Relaxed structures: Cmce P(010) on Fd-3m Si(110)

4 cells of P(010) on 3 of Si(110), with [100] along [1-1-2]; the film is strained by +4.9% and +1.2% in the plane and −0.5% along its normal. The learned potential PET-MAD placed the film on the substrate, for up to three pairs of terminations. DFT then relaxed up to 6 Å on each side of the interface, with the rest of the substrate held and the rest of the film rigid, and the same atoms of each slab alone.

The interface (H6P80Si72), relaxed in r2SCAN+rVV10:
158
Lattice="3.8403 5.431 0 -7.6806 5.431 0 0 0 61.44" pbc="T T F"
H 0.008 2.223 6.626
H -5.749 4.58 6.625
H -1.909 4.58 6.625
H 1.932 4.58 6.625
H -3.832 7.654 6.626
H 0.008 7.654 6.626
Si 0.008 1.355 7.842
Si -5.753 5.451 7.841
Si -1.913 5.451 7.841
Si 1.927 5.451 7.841
Si -3.832 6.786 7.842
Si 0.008 6.786 7.842
Si -3.835 2.723 9.742
Si 0.006 2.723 9.742
Si -5.754 4.077 9.74
Si -1.914 4.077 9.74
Si 1.927 4.077 9.74
Si -3.835 8.154 9.742
Si 0.004 1.359 11.654
Si -5.758 5.435 11.655
Si -1.918 5.435 11.655
Si 1.922 5.435 11.655
Si -3.836 6.79 11.654
Si 0.004 6.79 11.654
Si -3.84 2.716 13.569
Si 0 2.716 13.569
Si -5.76 4.073 13.569
Si -1.92 4.073 13.569
Si 1.92 4.073 13.569
Si -3.84 8.146 13.569
Si 0 1.358 15.489
Si -5.76 5.431 15.489
Si -1.92 5.431 15.489
Si 1.92 5.431 15.489
Si -3.84 6.789 15.489
Si 0 6.789 15.489
Si -3.84 2.716 17.409
Si 0 2.716 17.409
Si -5.76 4.073 17.409
Si -1.92 4.073 17.409
Si 1.92 4.073 17.409
Si -3.84 8.146 17.409
Si 0 1.358 19.329
Si -5.76 5.431 19.329
Si -1.92 5.431 19.329
Si 1.92 5.431 19.329
Si -3.84 6.789 19.329
Si 0 6.789 19.329
Si -3.84 2.716 21.249
Si 0 2.716 21.249
Si -5.76 4.073 21.249
Si -1.92 4.073 21.249
Si 1.92 4.073 21.249
Si -3.84 8.146 21.249
Si 0 1.358 23.169
Si -5.76 5.431 23.169
Si -1.92 5.431 23.169
Si 1.92 5.431 23.169
Si -3.84 6.789 23.169
Si 0 6.789 23.169
Si -0.001 2.744 25.093
Si -1.952 4.046 25.081
Si -5.758 4.089 25.103
Si 1.938 4.082 25.091
Si -0.019 8.115 25.099
Si -3.833 8.167 25.068
Si -0.015 6.625 26.928
Si -1.995 5.378 27.007
Si 1.991 5.44 27.014
Si -5.782 5.545 26.973
Si -3.827 6.814 26.979
Si -0.016 1.46 27.061
Si -0.117 8.035 28.713
Si -5.728 4.067 28.753
Si -2.097 3.981 28.888
Si -3.798 8.151 28.899
Si 0.001 2.898 28.953
Si 2.003 4.159 28.976
P -3.075 4.991 30.842
P -1.068 7.64 30.95
P -5.262 4.477 30.991
P -3.275 7.228 30.969
P -1.818 1.746 31.238
P 0.334 2.259 31.178
P 2.293 4.925 31.242
P 0.117 4.516 31.333
P -2.654 4.498 33.119
P -0.736 7.231 33.247
P -2.412 2.291 33.354
P -0.515 5.018 33.422
P 1.046 1.633 33.792
P 2.972 4.355 33.778
P -6.475 4.928 33.894
P -4.569 7.637 33.885
P -0.675 0.991 36.851
P -0.914 3.196 36.86
P -4.516 3.706 36.851
P 1.245 3.706 36.851
P -4.755 5.912 36.86
P 1.006 5.912 36.86
P -2.595 6.422 36.851
P -2.835 8.627 36.86
P 0.048 0.482 38.925
P -3.792 3.197 38.925
P 1.968 3.197 38.925
P -1.634 3.71 38.935
P -1.872 5.913 38.925
P -5.475 6.426 38.935
P 0.286 6.426 38.935
P -3.555 9.141 38.935
P -1.875 1.839 42.162
P 0.285 2.349 42.153
P -5.715 4.554 42.162
P 0.046 4.554 42.162
P -3.555 5.064 42.153
P 2.205 5.064 42.153
P -3.795 7.27 42.162
P -1.635 7.78 42.153
P 1.008 1.84 44.227
P -2.594 2.352 44.237
P -2.832 4.555 44.227
P 2.929 4.555 44.227
P -6.435 5.068 44.237
P -0.674 5.068 44.237
P -0.912 7.271 44.227
P -4.515 7.784 44.237
P -0.675 0.991 47.454
P -0.914 3.196 47.464
P -4.516 3.706 47.454
P 1.245 3.706 47.454
P -4.755 5.912 47.464
P 1.006 5.912 47.464
P -2.595 6.422 47.454
P -2.835 8.627 47.464
P 0.048 0.482 49.529
P -3.792 3.197 49.529
P 1.968 3.197 49.529
P -1.634 3.71 49.539
P -1.872 5.913 49.529
P -5.475 6.426 49.539
P 0.286 6.426 49.539
P -3.555 9.141 49.539
P -1.89 1.851 52.775
P 0.261 2.366 52.765
P -5.731 4.567 52.775
P 0.03 4.567 52.775
P -3.579 5.081 52.765
P 2.182 5.081 52.765
P -3.811 7.282 52.775
P -1.659 7.797 52.765
P 0.993 1.848 54.816
P -2.621 2.368 54.828
P -2.847 4.564 54.816
P 2.913 4.564 54.816
P -6.461 5.083 54.828
P -0.701 5.083 54.828
P -0.927 7.279 54.816
P -4.541 7.799 54.828

The strained slab of Cmce P(010) alone (P80), relaxed in r2SCAN+rVV10:
80
Lattice="3.8403 5.431 0 -7.6806 5.431 0 0 0 38.4" pbc="T T F"
P -1.933 1.891 7.534
P 0.227 2.401 7.531
P -5.775 4.605 7.534
P -0.013 4.607 7.533
P -3.615 5.113 7.532
P 2.147 5.115 7.532
P -3.855 7.32 7.534
P -1.695 7.83 7.532
P 0.943 1.891 9.614
P -2.651 2.397 9.617
P -2.895 4.607 9.614
P 2.863 4.606 9.614
P -6.493 5.112 9.617
P -0.73 5.114 9.617
P -0.976 7.324 9.614
P -4.572 7.828 9.618
P -0.683 1.006 12.856
P -0.922 3.211 12.866
P -4.523 3.721 12.856
P 1.237 3.721 12.856
P -4.762 5.926 12.866
P 0.998 5.926 12.866
P -2.603 6.436 12.856
P -2.842 8.642 12.866
P 0.041 0.496 14.931
P -3.8 3.212 14.931
P 1.961 3.212 14.931
P -1.642 3.725 14.941
P -1.88 5.928 14.931
P -5.482 6.44 14.941
P 0.278 6.44 14.941
P -3.562 9.156 14.941
P -1.882 1.853 18.168
P 0.277 2.363 18.158
P -5.722 4.569 18.168
P 0.038 4.569 18.168
P -3.563 5.079 18.158
P 2.197 5.079 18.158
P -3.802 7.284 18.168
P -1.643 7.794 18.158
P 1.001 1.854 20.233
P -2.602 2.367 20.243
P -2.84 4.57 20.233
P 2.921 4.57 20.233
P -6.442 5.083 20.243
P -0.682 5.083 20.243
P -0.919 7.285 20.233
P -4.522 7.798 20.243
P -0.683 1.006 23.46
P -0.922 3.211 23.469
P -4.523 3.721 23.46
P 1.237 3.721 23.46
P -4.762 5.926 23.469
P 0.998 5.926 23.469
P -2.603 6.436 23.46
P -2.842 8.642 23.469
P 0.041 0.496 25.534
P -3.8 3.212 25.534
P 1.961 3.212 25.534
P -1.642 3.725 25.544
P -1.88 5.928 25.534
P -5.482 6.44 25.544
P 0.278 6.44 25.544
P -3.562 9.156 25.544
P -1.898 1.866 28.781
P 0.254 2.38 28.771
P -5.738 4.581 28.781
P 0.022 4.581 28.781
P -3.586 5.096 28.771
P 2.174 5.096 28.771
P -3.818 7.297 28.781
P -1.666 7.811 28.771
P 0.985 1.863 30.822
P -2.628 2.382 30.834
P -2.855 4.578 30.822
P 2.906 4.578 30.822
P -6.469 5.098 30.834
P -0.708 5.098 30.834
P -0.935 7.294 30.822
P -4.548 7.814 30.834
